Relaxed structures from a DFT study of Te on Si's site at the antiphase boundary on (110) in SiC (F-43m)

They can include metastable forms and reference structures, such as a clean host or a free molecule. Learned potentials proposed many of the starting structures, and made any amorphous part.

A guest at one site (C176Si175Te), relaxed in r2SCAN:
352
Lattice="6.1609 -8.7129 0 6.1609 8.7129 0 0 0 34.0665" pbc="T T T"
Te 7.701 -6.17 0.447
Si 4.54 -6.341 0.691
C 5.938 -5.121 0.749
Si 1.54 -1.97 0.664
Si 4.622 -1.968 0.676
Si 7.701 -1.967 0.676
Si 10.78 -1.968 0.676
C 3.083 -0.885 0.68
C 6.162 -0.884 0.685
C 9.241 -0.884 0.685
Si 4.701 2.372 0.691
Si 7.701 2.385 0.666
C 6.191 3.485 0.675
C 9.211 3.485 0.675
C 3.304 3.592 0.749
C 6.158 7.828 0.68
Si 6.141 -8.51 2.223
Si 3.075 -4.138 2.227
C 7.701 -3.061 2.219
C 4.599 -3.022 2.229
Si 3.101 0.203 2.223
Si 6.166 0.203 2.232
Si 9.236 0.203 2.232
C 1.54 1.284 2.241
C 4.631 1.296 2.217
C 7.701 1.299 2.209
C 10.772 1.296 2.217
Si 6.166 4.575 2.227
C 4.642 5.691 2.228
C 7.701 5.666 2.21
Si 6.118 -4.098 2.293
Si 9.284 -4.098 2.293
Si 4.615 -6.318 3.745
Si 1.54 -1.958 3.745
Si 4.626 2.395 3.745
Si 7.701 2.392 3.743
Si 7.701 -6.3 3.764
C 6.155 -5.229 3.797
Si 7.701 -1.962 3.758
Si 4.611 -1.945 3.756
Si 10.791 -1.945 3.756
C 3.075 -0.864 3.787
C 6.163 -0.877 3.788
C 9.24 -0.877 3.788
C 3.086 3.484 3.797
C 6.163 3.482 3.778
C 9.239 3.482 3.778
C 6.167 7.849 3.787
Si 6.163 -8.484 5.338
Si 3.079 -4.134 5.333
Si 6.159 -4.132 5.349
Si 9.243 -4.132 5.349
C 7.701 -3.054 5.267
C 4.618 -3.05 5.262
Si 3.078 0.229 5.338
Si 6.163 0.223 5.338
Si 9.24 0.223 5.338
C 1.54 1.311 5.264
C 4.622 1.305 5.26
C 7.701 1.305 5.259
C 10.78 1.305 5.26
Si 6.163 4.579 5.333
C 4.623 5.663 5.262
C 7.701 5.662 5.257
Si 4.619 -6.329 6.786
Si 7.701 -6.324 6.79
Si 1.54 -1.971 6.783
Si 4.619 -1.971 6.788
Si 7.701 -1.971 6.789
Si 10.783 -1.971 6.788
Si 4.622 2.384 6.786
Si 7.701 2.385 6.784
C 6.159 -5.234 6.921
C 3.079 -0.876 6.914
C 6.161 -0.878 6.916
C 9.242 -0.878 6.916
C 3.082 3.479 6.921
C 6.162 3.478 6.913
C 9.241 3.478 6.913
C 6.162 7.837 6.914
C 6.16 -4.547 8.405
C 3.08 -0.191 8.401
C 6.161 -0.192 8.402
C 9.241 -0.192 8.402
C 3.081 4.165 8.405
C 6.161 4.165 8.4
C 9.241 4.165 8.4
C 6.161 8.522 8.401
Si 4.62 -3.454 8.533
Si 7.701 -3.454 8.535
Si 1.54 0.902 8.533
Si 4.621 0.901 8.532
Si 7.701 0.902 8.531
Si 10.781 0.901 8.532
Si 4.621 5.258 8.533
Si 7.701 5.258 8.53
Si 6.161 -5.649 9.983
Si 3.08 -1.293 9.981
Si 6.161 -1.293 9.982
Si 9.241 -1.293 9.982
Si 3.081 3.063 9.983
Si 6.161 3.063 9.98
Si 9.241 3.063 9.98
Si 6.161 7.42 9.981
C 4.62 -2.374 10.056
C 7.701 -2.374 10.057
C 1.54 1.982 10.056
C 4.621 1.982 10.055
C 7.701 1.982 10.055
C 10.781 1.982 10.055
C 4.621 6.338 10.056
C 7.701 6.338 10.054
C 6.161 -4.554 11.533
C 3.08 -0.198 11.532
C 6.161 -0.198 11.532
C 9.241 -0.198 11.532
C 3.08 4.159 11.533
C 6.161 4.158 11.531
C 9.241 4.158 11.531
C 6.161 8.515 11.532
Si 4.621 -3.468 11.568
Si 7.701 -3.468 11.569
Si 1.54 0.889 11.568
Si 4.621 0.889 11.568
Si 7.701 0.889 11.568
Si 10.782 0.889 11.568
Si 4.621 5.245 11.568
Si 7.701 5.245 11.567
Si 6.161 -5.649 13.084
C 4.621 -2.38 13.1
C 7.701 -2.38 13.101
Si 3.08 -1.293 13.083
Si 6.161 -1.292 13.084
Si 9.241 -1.292 13.084
C 1.54 1.976 13.1
C 4.621 1.976 13.1
C 7.701 1.976 13.1
C 10.782 1.976 13.1
Si 3.08 3.064 13.084
Si 6.161 3.064 13.083
Si 9.241 3.064 13.083
C 4.621 6.333 13.1
C 7.701 6.333 13.099
Si 6.161 7.42 13.083
C 6.161 -4.559 14.626
Si 4.621 -3.47 14.633
Si 7.701 -3.47 14.634
C 3.08 -0.203 14.626
C 6.161 -0.202 14.626
C 9.241 -0.202 14.626
Si 1.54 0.887 14.633
Si 4.621 0.887 14.633
Si 7.701 0.887 14.633
Si 10.782 0.887 14.633
C 3.08 4.154 14.626
C 6.161 4.154 14.626
C 9.241 4.154 14.626
Si 4.621 5.243 14.633
Si 7.701 5.243 14.633
C 6.161 8.51 14.626
Si 6.161 -5.651 16.169
C 4.621 -2.383 16.169
C 7.701 -2.383 16.169
Si 3.08 -1.294 16.169
Si 6.161 -1.294 16.169
Si 9.241 -1.294 16.169
C 1.54 1.974 16.169
C 4.621 1.974 16.169
C 7.701 1.974 16.169
C 10.782 1.974 16.169
Si 3.08 3.062 16.169
Si 6.161 3.062 16.169
Si 9.241 3.062 16.169
C 4.621 6.33 16.169
C 7.701 6.33 16.169
Si 6.161 7.418 16.169
C 6.161 -4.562 17.712
Si 4.621 -3.473 17.705
Si 7.701 -3.472 17.706
C 3.08 -0.205 17.712
C 6.161 -0.205 17.712
C 9.241 -0.205 17.712
Si 1.54 0.884 17.705
Si 4.621 0.884 17.705
Si 7.701 0.884 17.706
Si 10.782 0.884 17.705
C 3.08 4.151 17.712
C 6.161 4.151 17.712
C 9.241 4.151 17.712
Si 4.621 5.24 17.705
Si 7.701 5.24 17.705
C 6.161 8.507 17.712
C 4.621 -2.386 19.238
C 7.701 -2.386 19.239
C 1.54 1.971 19.237
C 4.621 1.971 19.238
C 7.701 1.971 19.239
C 10.782 1.971 19.238
C 4.621 6.327 19.238
C 7.701 6.327 19.238
Si 6.161 -5.655 19.255
Si 3.08 -1.298 19.255
Si 6.161 -1.298 19.255
Si 9.241 -1.298 19.255
Si 3.08 3.058 19.255
Si 6.161 3.058 19.255
Si 9.241 3.058 19.255
Si 6.161 7.414 19.255
C 6.161 -4.563 20.806
Si 4.621 -3.476 20.77
Si 7.701 -3.476 20.771
C 3.08 -0.207 20.805
C 6.161 -0.207 20.807
C 9.241 -0.207 20.807
Si 1.54 0.88 20.769
Si 4.621 0.88 20.771
Si 7.701 0.88 20.771
Si 10.782 0.88 20.771
C 3.08 4.15 20.806
C 6.161 4.15 20.806
C 9.241 4.15 20.806
Si 4.621 5.236 20.77
Si 7.701 5.236 20.77
C 6.161 8.506 20.805
C 4.621 -2.386 22.283
C 7.701 -2.386 22.284
C 1.54 1.971 22.28
C 4.621 1.97 22.283
C 7.701 1.97 22.284
C 10.782 1.97 22.283
C 4.621 6.327 22.283
C 7.701 6.327 22.282
Si 6.161 -5.661 22.357
Si 3.08 -1.305 22.356
Si 6.161 -1.305 22.358
Si 9.241 -1.305 22.358
Si 3.08 3.052 22.357
Si 6.161 3.052 22.358
Si 9.241 3.052 22.358
Si 6.161 7.408 22.356
Si 4.621 -3.469 23.806
Si 7.701 -3.469 23.807
Si 1.54 0.887 23.803
Si 4.62 0.887 23.807
Si 7.701 0.887 23.808
Si 10.782 0.887 23.807
Si 4.62 5.243 23.806
Si 7.701 5.243 23.806
C 6.161 -4.563 23.935
C 3.08 -0.207 23.934
C 6.161 -0.206 23.937
C 9.241 -0.206 23.937
C 3.08 4.15 23.935
C 6.161 4.15 23.937
C 9.242 4.15 23.937
C 6.161 8.506 23.934
C 6.161 -5.252 25.42
C 3.081 -0.897 25.418
C 6.161 -0.895 25.423
C 9.241 -0.895 25.423
C 3.08 3.461 25.42
C 6.161 3.461 25.422
C 9.242 3.461 25.422
C 6.16 7.816 25.418
Si 7.701 -6.345 25.546
Si 4.621 -6.346 25.553
Si 1.54 -1.989 25.551
Si 4.621 -1.99 25.551
Si 7.701 -1.989 25.554
Si 10.781 -1.99 25.551
Si 4.62 2.367 25.553
Si 7.701 2.368 25.554
Si 6.161 -8.511 26.996
Si 3.081 -4.153 27.001
Si 6.162 -4.153 27
Si 9.24 -4.153 27
Si 3.081 0.202 26.996
Si 6.162 0.203 27.003
Si 9.241 0.203 27.003
Si 6.161 4.56 27.001
C 4.622 -3.072 27.074
C 7.701 -3.071 27.078
C 1.54 1.282 27.063
C 4.621 1.284 27.076
C 7.701 1.285 27.078
C 10.781 1.284 27.076
C 4.62 5.641 27.074
C 7.701 5.64 27.074
C 6.164 -5.253 28.549
C 3.082 -0.896 28.545
C 3.078 3.459 28.549
C 6.16 7.817 28.545
Si 4.621 -6.336 28.59
Si 7.701 -6.34 28.571
Si 1.54 -1.981 28.585
Si 4.623 -1.981 28.587
Si 7.701 -1.983 28.593
Si 10.78 -1.981 28.587
C 6.162 -0.894 28.556
C 9.24 -0.894 28.556
Si 4.62 2.377 28.59
Si 7.701 2.376 28.59
C 6.161 3.462 28.553
C 9.242 3.462 28.553
Si 6.156 -8.514 30.09
Si 3.083 -4.16 30.104
Si 6.158 -4.165 30.101
Si 9.244 -4.165 30.101
C 4.626 -3.078 30.116
C 7.701 -3.075 30.131
Si 3.085 0.198 30.09
Si 6.161 0.199 30.106
Si 9.241 0.199 30.106
C 1.54 1.285 30.096
C 4.623 1.287 30.123
C 7.701 1.289 30.126
C 10.78 1.287 30.123
Si 6.159 4.553 30.104
C 4.615 5.635 30.116
C 7.701 5.64 30.118
Si 7.701 -6.332 31.621
Si 1.54 -1.979 31.647
Si 4.628 -1.986 31.638
Si 10.774 -1.986 31.638
C 3.098 -0.91 31.617
C 6.143 7.803 31.617
Si 4.613 -6.337 31.654
C 6.151 -5.255 31.655
Si 7.701 -1.976 31.664
C 6.162 -0.891 31.652
C 9.241 -0.891 31.652
Si 4.628 2.376 31.654
Si 7.701 2.379 31.661
C 3.09 3.457 31.655
C 6.163 3.469 31.655
C 9.239 3.469 31.655
C 1.54 1.086 33.03
Si 6.12 -8.584 33.169
Si 3.073 -4.147 33.192
Si 6.15 -4.131 33.178
Si 9.252 -4.131 33.178
C 7.701 -3.058 33.215
C 4.61 -3.047 33.19
Si 3.122 0.129 33.169
Si 6.169 0.195 33.198
Si 9.233 0.195 33.198
C 4.619 1.29 33.206
C 7.701 1.29 33.2
C 10.784 1.29 33.206
Si 6.168 4.566 33.192
C 4.631 5.665 33.19
C 7.701 5.659 33.193

A guest at one site (C176Si175Te), relaxed in r2SCAN:
352
Lattice="6.1609 -8.7129 0 6.1609 8.7129 0 0 0 34.0665" pbc="T T T"
Si 4.622 -6.328 0.67
Si 7.703 -6.328 0.67
C 6.163 -5.239 0.677
Si 1.542 -1.972 0.671
Si 4.622 -1.972 0.67
Si 7.703 -1.972 0.67
Si 10.783 -1.972 0.671
C 3.082 -0.882 0.677
C 6.163 -0.882 0.678
C 9.243 -0.882 0.677
Si 4.622 2.385 0.671
Si 7.703 2.385 0.671
C 3.082 3.474 0.678
C 6.163 3.474 0.678
C 9.243 3.474 0.678
C 6.163 7.83 0.678
Si 6.163 -8.504 2.22
Si 3.082 -4.147 2.22
Si 6.163 -4.147 2.219
Si 9.243 -4.147 2.22
C 4.622 -3.06 2.203
C 7.703 -3.06 2.203
Si 3.082 0.209 2.22
Si 6.163 0.209 2.22
Si 9.243 0.209 2.22
C 1.542 1.296 2.203
C 4.622 1.297 2.204
C 7.703 1.297 2.204
C 10.783 1.296 2.203
Si 6.163 4.566 2.22
C 4.622 5.653 2.204
C 7.703 5.653 2.204
Si 4.622 -6.327 3.735
Si 7.703 -6.327 3.735
Si 1.542 -1.971 3.735
Si 4.622 -1.971 3.735
Si 7.703 -1.971 3.735
Si 10.783 -1.971 3.735
Si 4.622 2.386 3.736
Si 7.703 2.386 3.736
C 6.163 -5.241 3.77
C 3.082 -0.884 3.771
C 6.163 -0.884 3.771
C 9.243 -0.884 3.771
C 3.082 3.472 3.771
C 6.163 3.472 3.772
C 9.243 3.472 3.771
C 6.163 7.828 3.771
C 4.622 -3.063 5.247
C 7.703 -3.063 5.247
C 1.542 1.293 5.247
C 4.622 1.294 5.248
C 7.703 1.294 5.248
C 10.783 1.293 5.247
C 4.622 5.65 5.248
C 7.703 5.65 5.248
Si 6.163 -8.5 5.322
Si 3.082 -4.144 5.322
Si 6.162 -4.143 5.319
Si 9.243 -4.144 5.322
Si 3.082 0.213 5.321
Si 6.163 0.213 5.322
Si 9.243 0.213 5.321
Si 6.162 4.569 5.322
Si 4.622 -6.338 6.769
Si 7.703 -6.338 6.769
Si 1.542 -1.982 6.771
Si 4.622 -1.981 6.769
Si 7.703 -1.981 6.769
Si 10.783 -1.982 6.771
Si 4.622 2.374 6.771
Si 7.703 2.375 6.771
C 6.162 -5.244 6.896
C 3.082 -0.888 6.9
C 6.162 -0.888 6.902
C 9.243 -0.888 6.9
C 3.082 3.468 6.901
C 6.162 3.468 6.902
C 9.243 3.468 6.901
C 6.162 7.824 6.901
C 6.162 -4.558 8.379
C 3.082 -0.202 8.387
C 6.162 -0.202 8.388
C 9.243 -0.202 8.387
C 3.082 4.154 8.388
C 6.162 4.154 8.389
C 9.243 4.154 8.388
C 6.162 8.51 8.388
Si 4.621 -3.464 8.512
Si 7.704 -3.464 8.512
Si 1.542 0.891 8.513
Si 4.622 0.893 8.516
Si 7.703 0.893 8.516
Si 10.783 0.891 8.513
Si 4.623 5.248 8.516
Si 7.702 5.249 8.516
Si 6.162 -5.662 9.948
C 4.622 -2.383 10.037
C 7.703 -2.383 10.037
Si 3.081 -1.304 9.962
Si 6.162 -1.303 9.965
Si 9.244 -1.304 9.962
C 1.541 1.974 10.038
C 4.622 1.973 10.043
C 7.703 1.973 10.043
C 10.783 1.974 10.038
Si 3.083 3.052 9.965
Si 6.163 3.053 9.967
Si 9.241 3.052 9.965
C 4.622 6.328 10.043
C 7.703 6.328 10.043
Si 6.162 7.407 9.964
C 6.163 -4.561 11.497
Si 4.618 -3.475 11.541
Si 7.707 -3.475 11.541
C 3.082 -0.204 11.517
C 6.162 -0.205 11.519
C 9.243 -0.204 11.516
Si 1.543 0.879 11.542
Si 10.782 0.879 11.542
C 3.082 4.149 11.521
C 6.163 4.149 11.522
C 9.243 4.149 11.521
C 6.162 8.507 11.52
Si 4.623 0.884 11.553
Si 7.702 0.884 11.553
Si 4.624 5.237 11.552
Si 7.701 5.237 11.552
Si 6.163 -5.678 13.003
C 4.62 -2.379 13.072
C 7.705 -2.379 13.072
Si 3.08 -1.303 13.057
Si 6.163 -1.295 13.066
Si 9.245 -1.303 13.057
C 1.545 1.97 13.088
C 4.624 1.968 13.092
C 7.701 1.968 13.092
C 10.78 1.97 13.088
Si 3.09 3.055 13.067
Si 6.163 3.056 13.073
Si 9.235 3.055 13.067
C 4.622 6.326 13.089
C 7.703 6.326 13.089
Si 6.163 7.406 13.065
C 6.163 -4.473 14.491
Si 4.575 -3.425 14.605
Si 7.75 -3.425 14.605
C 3.097 -0.225 14.613
C 6.163 -0.214 14.619
C 9.228 -0.225 14.613
Si 1.566 0.838 14.577
Si 10.759 0.838 14.577
Si 4.63 0.882 14.622
Si 7.695 0.882 14.622
C 3.085 4.149 14.62
C 6.163 4.148 14.622
C 9.24 4.149 14.62
Si 4.632 5.247 14.624
Si 7.693 5.247 14.624
C 6.163 8.506 14.622
Te 6.163 -5.683 16.168
C 4.625 -2.389 16.168
C 7.701 -2.389 16.168
Si 3.079 -1.304 16.168
Si 6.163 -1.295 16.168
Si 9.246 -1.304 16.168
C 1.694 1.875 16.168
C 10.631 1.875 16.168
C 4.642 1.961 16.168
C 7.683 1.961 16.168
Si 3.157 3.077 16.168
Si 6.163 3.059 16.168
Si 9.168 3.077 16.168
C 4.623 6.327 16.168
C 7.702 6.327 16.168
Si 6.163 7.407 16.168
Si 4.575 -3.425 17.731
Si 7.751 -3.425 17.731
C 3.097 -0.225 17.723
C 6.163 -0.214 17.717
C 9.228 -0.225 17.723
Si 4.631 0.882 17.714
Si 7.695 0.882 17.714
C 3.086 4.148 17.716
C 6.163 4.148 17.714
C 9.24 4.148 17.716
Si 4.632 5.247 17.712
Si 7.693 5.247 17.712
C 6.163 8.505 17.714
C 6.163 -4.473 17.845
Si 1.566 0.838 17.759
Si 10.759 0.838 17.759
C 1.545 1.97 19.248
C 4.624 1.968 19.244
C 7.702 1.968 19.244
C 10.781 1.97 19.248
C 4.623 6.326 19.247
C 7.703 6.326 19.247
Si 6.163 -5.678 19.332
C 4.62 -2.379 19.264
C 7.706 -2.379 19.264
Si 3.081 -1.303 19.279
Si 6.163 -1.295 19.27
Si 9.245 -1.303 19.279
Si 3.091 3.055 19.268
Si 6.163 3.056 19.263
Si 9.235 3.055 19.268
Si 6.163 7.406 19.271
C 6.163 -4.561 20.839
Si 4.619 -3.475 20.794
Si 7.707 -3.475 20.794
C 3.082 -0.204 20.819
C 6.163 -0.205 20.817
C 9.244 -0.204 20.819
Si 1.544 0.879 20.794
Si 4.624 0.884 20.783
Si 7.702 0.884 20.783
Si 10.782 0.879 20.794
C 3.083 4.149 20.815
C 6.163 4.149 20.813
C 9.243 4.149 20.815
Si 4.625 5.237 20.784
Si 7.701 5.237 20.784
C 6.163 8.507 20.816
C 4.622 -2.383 22.298
C 7.703 -2.383 22.298
C 1.542 1.973 22.298
C 4.623 1.973 22.293
C 7.703 1.973 22.293
C 10.784 1.973 22.298
C 4.623 6.328 22.293
C 7.703 6.328 22.293
Si 6.163 -5.662 22.388
Si 3.082 -1.304 22.373
Si 6.163 -1.303 22.371
Si 9.244 -1.304 22.373
Si 3.084 3.052 22.371
Si 6.163 3.053 22.369
Si 9.242 3.052 22.371
Si 6.163 7.407 22.372
Si 4.622 -3.464 23.824
Si 7.704 -3.464 23.824
Si 1.542 0.891 23.823
Si 4.623 0.893 23.82
Si 7.703 0.893 23.82
Si 10.784 0.891 23.823
Si 4.623 5.248 23.82
Si 7.703 5.248 23.82
C 3.083 -0.202 23.949
C 6.163 -0.202 23.948
C 9.243 -0.202 23.949
C 3.083 4.154 23.948
C 6.163 4.154 23.947
C 9.243 4.154 23.948
C 6.163 8.51 23.948
C 6.163 -4.558 23.957
C 6.163 -5.244 25.44
C 3.082 -0.888 25.435
C 6.163 -0.888 25.434
C 9.243 -0.888 25.435
C 3.082 3.468 25.435
C 6.163 3.468 25.434
C 9.243 3.468 25.435
C 6.163 7.824 25.435
Si 4.623 -6.338 25.567
Si 7.703 -6.338 25.567
Si 1.542 -1.982 25.565
Si 4.623 -1.981 25.567
Si 7.703 -1.981 25.567
Si 10.783 -1.982 25.565
Si 4.623 2.374 25.565
Si 7.703 2.374 25.565
Si 6.163 -8.5 27.014
Si 3.082 -4.144 27.014
Si 6.163 -4.143 27.017
Si 9.243 -4.144 27.014
Si 3.082 0.213 27.015
Si 6.163 0.213 27.014
Si 9.243 0.213 27.015
Si 6.163 4.569 27.014
C 4.623 -3.063 27.089
C 7.703 -3.063 27.089
C 1.542 1.293 27.089
C 4.623 1.294 27.088
C 7.703 1.294 27.088
C 10.784 1.293 27.089
C 4.623 5.65 27.088
C 7.703 5.65 27.088
Si 4.623 -6.327 28.601
Si 7.703 -6.327 28.601
C 6.163 -5.241 28.566
Si 1.542 -1.971 28.601
Si 4.623 -1.971 28.601
Si 7.703 -1.971 28.601
Si 10.784 -1.971 28.601
C 3.082 -0.884 28.565
C 6.163 -0.884 28.565
C 9.243 -0.884 28.565
Si 4.623 2.386 28.6
Si 7.703 2.386 28.6
C 3.082 3.472 28.565
C 6.163 3.472 28.564
C 9.243 3.472 28.565
C 6.163 7.828 28.565
Si 6.163 -8.504 30.116
Si 3.082 -4.147 30.116
Si 6.163 -4.147 30.117
Si 9.243 -4.147 30.116
C 4.623 -3.06 30.133
C 7.703 -3.06 30.133
Si 3.082 0.209 30.116
Si 6.163 0.209 30.116
Si 9.243 0.209 30.116
C 1.542 1.296 30.133
C 4.623 1.297 30.132
C 7.703 1.297 30.132
C 10.783 1.296 30.133
Si 6.163 4.566 30.116
C 4.623 5.653 30.132
C 7.703 5.653 30.132
Si 4.623 -6.328 31.666
Si 7.703 -6.328 31.666
C 6.163 -5.239 31.659
Si 1.542 -1.972 31.665
Si 4.622 -1.972 31.665
Si 7.703 -1.972 31.666
Si 10.783 -1.972 31.665
C 3.082 -0.882 31.659
C 6.163 -0.882 31.658
C 9.243 -0.882 31.659
Si 4.622 2.385 31.665
Si 7.703 2.385 31.665
C 3.082 3.474 31.658
C 6.163 3.474 31.658
C 9.243 3.474 31.658
C 6.163 7.83 31.658
Si 6.163 -8.505 33.201
Si 3.082 -4.148 33.201
Si 6.163 -4.148 33.201
Si 9.243 -4.148 33.201
C 4.622 -3.06 33.201
C 7.703 -3.06 33.201
Si 3.082 0.208 33.201
Si 6.163 0.208 33.201
Si 9.243 0.208 33.201
C 1.542 1.296 33.201
C 4.622 1.296 33.201
C 7.703 1.296 33.201
C 10.783 1.296 33.201
Si 6.163 4.564 33.201
C 4.622 5.653 33.201
C 7.703 5.653 33.201
